Relaxed structures: Fm-3m Cu(111) on P63/mmc GaSe(0001)

9 cells of Cu(111) on 4 of GaSe(0001), with [01-1] along [11-20]; the film is strained by −0.8% and −0.8% in the plane and +0.5% along its normal. The learned potential PET-MAD placed the film on the substrate, for up to three pairs of terminations. DFT then relaxed up to 6 Å on each side of the interface, with the rest of the substrate held and the rest of the film rigid, and the same atoms of each slab alone.

The interface (Cu54Ga24Se24), relaxed in r2SCAN+rVV10:
102
Lattice="7.515 0 0 -3.7575 6.5082 0 0 0 48" pbc="T T F"
Se -0.001 2.173 7.253
Se 3.756 2.173 7.253
Se -1.88 5.427 7.253
Se 1.878 5.427 7.253
Ga 1.877 1.087 8.416
Ga 5.634 1.087 8.416
Ga -0.002 4.341 8.416
Ga 3.755 4.341 8.416
Ga 1.88 1.084 10.857
Ga 5.637 1.084 10.857
Ga 0.001 4.339 10.857
Ga 3.759 4.339 10.857
Se 0 2.169 12.018
Se 3.758 2.169 12.018
Se -1.879 5.423 12.018
Se 1.879 5.423 12.018
Se 1.879 1.085 15.278
Se 5.636 1.085 15.278
Se 0 4.339 15.278
Se 3.757 4.339 15.278
Ga 0 2.169 16.437
Ga 3.758 2.169 16.437
Ga -1.879 5.423 16.437
Ga 1.879 5.423 16.437
Ga 0 2.169 18.871
Ga 3.758 2.169 18.871
Ga -1.879 5.423 18.871
Ga 1.879 5.423 18.871
Se 1.879 1.085 20.03
Se 5.636 1.085 20.03
Se 0 4.339 20.03
Se 3.757 4.339 20.03
Se 0 2.169 23.29
Se 3.758 2.169 23.29
Se -1.879 5.423 23.29
Se 1.879 5.423 23.29
Ga 1.884 1.082 24.44
Ga 5.632 1.082 24.439
Ga 0 4.344 24.442
Ga 3.757 4.338 24.452
Ga 1.902 1.067 26.876
Ga 5.609 1.067 26.873
Ga 3.756 4.334 26.896
Ga -0.002 4.362 26.881
Se -0.003 2.162 28.016
Se 3.757 2.169 28.129
Se -1.886 5.418 28.128
Se 1.883 5.42 28.128
Cu -0.029 2.069 30.47
Cu -2.53 6.397 30.549
Cu 2.471 6.396 30.545
Cu 2.483 2.068 30.565
Cu 4.97 2.068 30.555
Cu -1.287 4.242 30.565
Cu 1.227 4.241 30.57
Cu 3.728 4.234 30.647
Cu -0.031 6.405 30.615
Cu -0.033 0.627 32.563
Cu 2.468 0.624 32.608
Cu 4.984 0.624 32.606
Cu -1.281 2.788 32.574
Cu 1.215 2.789 32.579
Cu 3.727 2.785 32.638
Cu -2.531 4.965 32.633
Cu -0.031 4.956 32.614
Cu 2.468 4.966 32.635
Cu 1.218 1.347 34.653
Cu 3.725 1.342 34.668
Cu 6.236 1.347 34.653
Cu -0.032 3.511 34.656
Cu 2.468 3.512 34.669
Cu 4.984 3.513 34.668
Cu -1.282 5.688 34.668
Cu 1.218 5.687 34.669
Cu 3.727 5.693 34.667
Cu -0.028 2.068 36.726
Cu 2.477 2.068 36.726
Cu 4.982 2.068 36.726
Cu -1.281 4.237 36.726
Cu 1.224 4.237 36.726
Cu 3.729 4.237 36.726
Cu -2.533 6.407 36.726
Cu -0.028 6.407 36.726
Cu 2.477 6.407 36.726
Cu -0.024 0.614 38.768
Cu 2.481 0.614 38.768
Cu 4.986 0.614 38.768
Cu -1.277 2.783 38.768
Cu 1.228 2.783 38.768
Cu 3.733 2.783 38.768
Cu -2.529 4.953 38.768
Cu -0.024 4.953 38.768
Cu 2.481 4.953 38.768
Cu 1.228 1.338 40.807
Cu 3.733 1.338 40.807
Cu 6.238 1.338 40.807
Cu -0.024 3.507 40.807
Cu 2.481 3.507 40.807
Cu 4.986 3.507 40.807
Cu -1.277 5.676 40.807
Cu 1.228 5.676 40.807
Cu 3.733 5.676 40.807

The strained slab of Fm-3m Cu(111) alone (Cu54), relaxed in r2SCAN+rVV10:
54
Lattice="7.515 0 0 -3.7575 6.5082 0 0 0 24" pbc="T T F"
Cu -0.027 2.069 6.862
Cu 2.478 2.069 6.862
Cu 4.983 2.069 6.862
Cu -1.28 4.238 6.862
Cu 1.225 4.238 6.862
Cu 3.73 4.238 6.862
Cu -2.532 6.408 6.862
Cu -0.027 6.408 6.862
Cu 2.478 6.408 6.862
Cu -0.029 0.624 8.905
Cu 2.476 0.624 8.905
Cu 4.981 0.624 8.905
Cu -1.282 2.794 8.905
Cu 1.223 2.794 8.905
Cu 3.728 2.794 8.905
Cu -2.534 4.963 8.905
Cu -0.029 4.963 8.905
Cu 2.476 4.963 8.905
Cu 1.221 1.35 10.962
Cu 3.726 1.35 10.962
Cu 6.231 1.35 10.962
Cu -0.031 3.519 10.962
Cu 2.474 3.519 10.962
Cu 4.979 3.519 10.962
Cu -1.284 5.688 10.962
Cu 1.221 5.688 10.962
Cu 3.726 5.688 10.962
Cu -0.026 2.071 13.019
Cu 2.479 2.071 13.019
Cu 4.984 2.071 13.019
Cu -1.278 4.241 13.019
Cu 1.227 4.241 13.019
Cu 3.732 4.241 13.019
Cu -2.531 6.41 13.019
Cu -0.026 6.41 13.019
Cu 2.479 6.41 13.019
Cu -0.022 0.617 15.062
Cu 2.483 0.617 15.062
Cu 4.988 0.617 15.062
Cu -1.274 2.786 15.062
Cu 1.231 2.786 15.062
Cu 3.736 2.786 15.062
Cu -2.527 4.956 15.062
Cu -0.022 4.956 15.062
Cu 2.483 4.956 15.062
Cu 1.231 1.341 17.101
Cu 3.736 1.341 17.101
Cu 6.241 1.341 17.101
Cu -0.022 3.51 17.101
Cu 2.483 3.51 17.101
Cu 4.988 3.51 17.101
Cu -1.274 5.68 17.101
Cu 1.231 5.68 17.101
Cu 3.736 5.68 17.101
